Relaxed structures from a DFT study of AlBr2 adsorbed on W(110)

They can include metastable forms and reference structures, such as a clean host or a free molecule. Learned potentials proposed many of the starting structures, and made any amorphous part.

A slab (AlBr2W64), relaxed in rev-vdW-DF2 with the first 32 atoms held:
67
Lattice="10.9878 0 0 -3.6626 10.3594 0 0 0 25" pbc="T T F"
W 0 0 6
W 2.747 0 6
W 5.494 0 6
W 8.241 0 6
W -0.916 2.59 6
W 1.831 2.59 6
W 4.578 2.59 6
W 7.325 2.59 6
W -1.831 5.18 6
W 0.916 5.18 6
W 3.663 5.18 6
W 6.41 5.18 6
W -2.747 7.769 6
W 0 7.769 6
W 2.747 7.769 6
W 5.494 7.769 6
W 0.916 1.295 8.243
W 3.663 1.295 8.243
W 6.41 1.295 8.243
W 9.156 1.295 8.243
W 0 3.885 8.243
W 2.747 3.885 8.243
W 5.494 3.885 8.243
W 8.241 3.885 8.243
W -0.916 6.475 8.243
W 1.831 6.475 8.243
W 4.578 6.475 8.243
W 7.325 6.475 8.243
W -1.831 9.064 8.243
W 0.916 9.064 8.243
W 3.663 9.064 8.243
W 6.41 9.064 8.243
W -0.003 0.005 10.503
W 2.741 0.005 10.491
W 8.228 0.005 10.483
W -0.903 2.599 10.478
W 1.832 2.592 10.496
W 4.591 2.578 10.492
W 7.33 2.585 10.494
W -1.831 5.183 10.493
W 0.914 5.191 10.476
W 3.667 5.17 10.486
W 6.41 5.178 10.488
W -0.008 7.776 10.491
W 2.739 7.75 10.459
W 5.498 7.764 10.49
W 8.23 7.78 10.495
W 1.832 10.357 10.493
W 2.765 3.889 12.642
W 8.2 3.938 12.648
W 1.831 6.476 12.632
W 3.611 8.991 12.619
W 0.985 1.262 12.692
W 3.664 1.302 12.651
W 9.184 1.347 12.66
W -0.013 3.917 12.667
W 5.494 3.891 12.658
W -0.92 6.47 12.662
W 4.588 6.455 12.661
W 7.323 6.495 12.668
W -1.856 9.061 12.672
W 0.889 9.061 12.657
W 6.389 9.053 12.709
W 6.428 1.303 12.758
Al 4.41 10.303 14.655
Br -0.267 2.289 14.787
Br 6.404 1.472 15.568

A slab (AlBr2W64), relaxed in rev-vdW-DF2 with the first 32 atoms held:
67
Lattice="10.9878 0 0 -3.6626 10.3594 0 0 0 25" pbc="T T F"
W 0 0 6
W 2.747 0 6
W 5.494 0 6
W 8.241 0 6
W -0.916 2.59 6
W 1.831 2.59 6
W 4.578 2.59 6
W 7.325 2.59 6
W -1.831 5.18 6
W 0.916 5.18 6
W 3.663 5.18 6
W 6.41 5.18 6
W -2.747 7.769 6
W 0 7.769 6
W 2.747 7.769 6
W 5.494 7.769 6
W 0.916 1.295 8.243
W 3.663 1.295 8.243
W 6.41 1.295 8.243
W 9.156 1.295 8.243
W 0 3.885 8.243
W 2.747 3.885 8.243
W 5.494 3.885 8.243
W 8.241 3.885 8.243
W -0.916 6.475 8.243
W 1.831 6.475 8.243
W 4.578 6.475 8.243
W 7.325 6.475 8.243
W -1.831 9.064 8.243
W 0.916 9.064 8.243
W 3.663 9.064 8.243
W 6.41 9.064 8.243
W 2.748 0.009 10.479
W 5.503 0.015 10.463
W 1.826 2.593 10.492
W 4.573 2.596 10.491
W 7.326 2.596 10.49
W 10.071 2.572 10.472
W -1.822 5.173 10.496
W 0.915 5.184 10.5
W 3.655 5.185 10.496
W 6.407 5.179 10.484
W -0.003 7.757 10.5
W 2.753 7.777 10.483
W 5.492 7.77 10.487
W 8.24 7.762 10.487
W -3.655 10.353 10.49
W 4.582 10.357 10.49
W 6.407 1.282 12.643
W 9.154 1.296 12.649
W 8.232 3.881 12.64
W 0.966 9.103 12.638
W 0.914 1.292 12.656
W 3.646 1.288 12.668
W 0.01 3.853 12.673
W 2.793 3.857 12.659
W 5.494 3.885 12.662
W -0.978 6.492 12.714
W 1.856 6.5 12.713
W 4.571 6.469 12.658
W 7.314 6.469 12.653
W -1.856 9.059 12.693
W 3.674 9.054 12.665
W 6.406 9.061 12.66
Br 0.382 5.396 14.806
Al -0.302 8.428 14.8
Br -0.25 8.389 17.069

A slab (AlBr2W64), relaxed in rev-vdW-DF2 with the first 32 atoms held:
67
Lattice="10.9878 0 0 -3.6626 10.3594 0 0 0 25" pbc="T T F"
W 0 0 6
W 2.747 0 6
W 5.494 0 6
W 8.241 0 6
W -0.916 2.59 6
W 1.831 2.59 6
W 4.578 2.59 6
W 7.325 2.59 6
W -1.831 5.18 6
W 0.916 5.18 6
W 3.663 5.18 6
W 6.41 5.18 6
W -2.747 7.769 6
W 0 7.769 6
W 2.747 7.769 6
W 5.494 7.769 6
W 0.916 1.295 8.243
W 3.663 1.295 8.243
W 6.41 1.295 8.243
W 9.156 1.295 8.243
W 0 3.885 8.243
W 2.747 3.885 8.243
W 5.494 3.885 8.243
W 8.241 3.885 8.243
W -0.916 6.475 8.243
W 1.831 6.475 8.243
W 4.578 6.475 8.243
W 7.325 6.475 8.243
W -1.831 9.064 8.243
W 0.916 9.064 8.243
W 3.663 9.064 8.243
W 6.41 9.064 8.243
W 0.016 0.003 10.479
W 1.823 2.593 10.491
W 4.57 2.586 10.485
W 7.317 2.594 10.483
W 10.06 2.584 10.479
W -1.827 5.176 10.489
W 0.915 5.183 10.495
W 3.658 5.172 10.497
W 6.412 5.186 10.48
W -2.744 7.772 10.493
W 0.009 7.765 10.488
W 2.757 7.774 10.491
W 5.498 7.778 10.491
W -0.91 10.356 10.484
W 1.837 10.352 10.483
W 4.58 10.357 10.499
W 0.914 1.28 12.636
W 3.664 1.276 12.646
W 9.16 1.311 12.639
W 6.421 1.295 12.654
W 2.764 3.823 12.677
W -0.029 3.88 12.676
W 5.505 3.867 12.689
W 8.242 3.883 12.662
W 7.366 6.432 12.651
W -0.947 6.496 12.661
W 1.818 6.48 12.683
W 4.597 6.505 12.692
W 0.912 9.044 12.657
W -1.837 9.053 12.661
W 3.603 9.12 12.686
W 6.439 9.061 12.681
Al 4.269 4.89 14.82
Br 4.973 8.365 14.803
Br 1.379 4.818 14.854

A slab (AlBr2W64), relaxed in rev-vdW-DF2 with the first 32 atoms held:
67
Lattice="10.9878 0 0 -3.6626 10.3594 0 0 0 25" pbc="T T F"
W 0 0 6
W 2.747 0 6
W 5.494 0 6
W 8.241 0 6
W -0.916 2.59 6
W 1.831 2.59 6
W 4.578 2.59 6
W 7.325 2.59 6
W -1.831 5.18 6
W 0.916 5.18 6
W 3.663 5.18 6
W 6.41 5.18 6
W -2.747 7.769 6
W 0 7.769 6
W 2.747 7.769 6
W 5.494 7.769 6
W 0.916 1.295 8.243
W 3.663 1.295 8.243
W 6.41 1.295 8.243
W 9.156 1.295 8.243
W 0 3.885 8.243
W 2.747 3.885 8.243
W 5.494 3.885 8.243
W 8.241 3.885 8.243
W -0.916 6.475 8.243
W 1.831 6.475 8.243
W 4.578 6.475 8.243
W 7.325 6.475 8.243
W -1.831 9.064 8.243
W 0.916 9.064 8.243
W 3.663 9.064 8.243
W 6.41 9.064 8.243
W 8.233 0.009 10.491
W 10.983 -0.001 10.493
W 1.823 2.58 10.463
W 4.582 2.588 10.501
W 7.317 2.598 10.499
W 10.062 2.597 10.494
W -1.824 5.186 10.474
W 0.913 5.176 10.487
W 3.667 5.183 10.485
W 6.407 5.18 10.5
W -2.741 7.77 10.489
W 0.01 7.764 10.492
W 2.758 7.762 10.495
W 5.496 7.774 10.481
W 1.831 10.346 10.475
W -0.912 10.355 10.491
W 3.656 1.264 12.647
W 7.363 6.497 12.638
W 3.664 9.107 12.646
W 6.428 9.085 12.639
W 0.918 1.299 12.651
W 6.409 1.278 12.685
W 9.2 1.273 12.657
W 2.725 3.831 12.669
W -0.023 3.885 12.652
W 5.421 3.912 12.696
W 8.252 3.893 12.684
W -0.906 6.471 12.655
W 1.827 6.465 12.687
W 4.623 6.528 12.711
W -1.816 9.064 12.662
W 0.928 9.052 12.66
Al 3.404 5.109 14.73
Br 6.784 2.971 14.782
Br 5.009 6.707 15.512

A slab (AlBr2W64), relaxed in rev-vdW-DF2 with the first 32 atoms held:
67
Lattice="10.9878 0 0 -3.6626 10.3594 0 0 0 25" pbc="T T F"
W 0 0 6
W 2.747 0 6
W 5.494 0 6
W 8.241 0 6
W -0.916 2.59 6
W 1.831 2.59 6
W 4.578 2.59 6
W 7.325 2.59 6
W -1.831 5.18 6
W 0.916 5.18 6
W 3.663 5.18 6
W 6.41 5.18 6
W -2.747 7.769 6
W 0 7.769 6
W 2.747 7.769 6
W 5.494 7.769 6
W 0.916 1.295 8.243
W 3.663 1.295 8.243
W 6.41 1.295 8.243
W 9.156 1.295 8.243
W 0 3.885 8.243
W 2.747 3.885 8.243
W 5.494 3.885 8.243
W 8.241 3.885 8.243
W -0.916 6.475 8.243
W 1.831 6.475 8.243
W 4.578 6.475 8.243
W 7.325 6.475 8.243
W -1.831 9.064 8.243
W 0.916 9.064 8.243
W 3.663 9.064 8.243
W 6.41 9.064 8.243
W 0.005 0.003 10.486
W 8.253 0.004 10.482
W -0.918 2.596 10.487
W 1.831 2.59 10.496
W 4.583 2.585 10.489
W 7.322 2.593 10.483
W 0.909 5.18 10.487
W 3.662 5.174 10.486
W 6.403 5.186 10.495
W 9.154 5.181 10.482
W -0.004 7.771 10.483
W 2.747 7.757 10.482
W 5.484 7.777 10.5
W 8.232 7.774 10.495
W -0.909 10.356 10.489
W 1.837 10.355 10.49
W 0.926 1.31 12.643
W 9.154 1.315 12.637
W 2.735 3.87 12.643
W 1.812 6.471 12.637
W 7.342 6.462 12.633
W 3.667 1.292 12.662
W 6.408 1.296 12.667
W -0.009 3.891 12.661
W 5.498 3.853 12.653
W 8.24 3.885 12.655
W 4.561 6.429 12.713
W -0.916 6.476 12.655
W -1.8 9.07 12.653
W 0.915 9.066 12.667
W 3.633 9.086 12.677
W 6.447 9.096 12.713
Al 4.681 8.343 14.892
Br 4.721 5.986 15.472
Br 6.917 9.089 15.472
